Relaxed surfaces of RbKLiAlAs2 (Pbcm)

Miller indices refer to the conventional cell with roughly a = 15.0 Å, b = 6.2 Å, c = 6.2 Å. A slab's termination, or an adsorbate's site, needn't be the most stable one. Unless it was free, the lattice is the bulk crystal's, which may come from another functional.

A (100) slab (4 Al, 8 As, 4 K, 4 Li and 4 Rb atoms), relaxed in r2SCAN+rVV10:
24
Lattice="6.1644 0 0 0 6.1926 0 0 0 28.6194" pbc="T T F"
Rb 4.623 0.098 7.678
Rb 1.541 2.999 7.678
As 4.623 3.236 9.141
As 1.541 6.053 9.141
Li 0 1.548 10.52
Li 3.082 1.548 10.52
Al 0 4.644 10.527
Al 3.082 4.644 10.527
As 1.541 3.248 11.925
As 4.623 6.041 11.925
K 1.541 0.136 13.168
K 4.623 2.96 13.168
K 1.541 3.233 15.452
K 4.623 6.056 15.452
As 1.541 0.152 16.695
As 4.623 2.945 16.695
Al 0 1.548 18.093
Al 3.082 1.548 18.093
Li 0 4.644 18.099
Li 3.082 4.644 18.099
As 4.623 0.139 19.479
As 1.541 2.957 19.479
Rb 4.623 3.194 20.941
Rb 1.541 6.095 20.941

A (100) slab (4 Al, 8 As, 4 K, 4 Li and 4 Rb atoms), relaxed in r2SCAN+rVV10:
24
Lattice="6.1644 0 0 0 6.1926 0 0 0 28.6876" pbc="T T F"
K 1.541 3.188 7.685
K 4.623 6.101 7.685
As 1.541 0.14 8.941
As 4.623 2.956 8.941
Al 0 1.548 10.336
Al 3.082 1.548 10.336
Li 0 4.644 10.341
Li 3.082 4.644 10.341
As 4.623 0.152 11.729
As 1.541 2.945 11.729
Rb 4.623 3.236 13.157
Rb 1.541 6.053 13.157
Rb 4.623 0.14 15.531
Rb 1.541 2.956 15.531
As 4.623 3.248 16.958
As 1.541 6.041 16.958
Li 0 1.548 18.347
Li 3.082 1.548 18.347
Al 0 4.644 18.351
Al 3.082 4.644 18.351
As 1.541 3.236 19.747
As 4.623 6.052 19.747
K 1.541 0.092 21.002
K 4.623 3.004 21.002

A (100) slab (8 Al, 16 As, 8 K, 8 Li and 8 Rb atoms), relaxed in r2SCAN+rVV10 with the first 24 atoms held:
48
Lattice="6.1644 0 0 0 6.1926 0 0 0 43.5881" pbc="T T F"
K 1.541 3.238 15.4
K 4.623 6.051 15.4
As 1.541 0.144 16.592
As 4.623 2.953 16.592
Al 0 1.548 17.951
Al 3.082 1.548 17.951
Li 0 4.644 17.955
Li 3.082 4.644 17.955
As 4.623 0.143 19.308
As 1.541 2.953 19.308
Rb 4.623 3.238 20.669
Rb 1.541 6.051 20.669
Rb 4.623 0.141 22.919
Rb 1.541 2.955 22.919
As 4.623 3.24 24.28
As 1.541 6.049 24.28
Li 0 1.548 25.633
Li 3.082 1.548 25.633
Al 0 4.644 25.637
Al 3.082 4.644 25.637
As 1.541 3.24 26.996
As 4.623 6.049 26.996
K 1.541 0.142 28.188
K 4.623 2.955 28.188
Rb 4.623 0.098 7.61
Rb 1.541 2.999 7.61
As 4.623 3.236 9.073
As 1.541 6.053 9.073
Li 0 1.548 10.452
Li 3.082 1.548 10.452
Al 0 4.644 10.459
Al 3.082 4.644 10.459
As 1.541 3.248 11.858
As 4.623 6.041 11.858
K 1.541 0.137 13.091
K 4.623 2.959 13.091
K 1.541 3.233 30.497
K 4.623 6.056 30.497
As 1.541 0.151 31.73
As 4.623 2.945 31.73
Al 0 1.548 33.13
Al 3.082 1.548 33.13
Li 0 4.644 33.136
Li 3.082 4.644 33.136
As 4.623 0.14 34.515
As 1.541 2.957 34.515
Rb 4.623 3.194 35.978
Rb 1.541 6.095 35.978
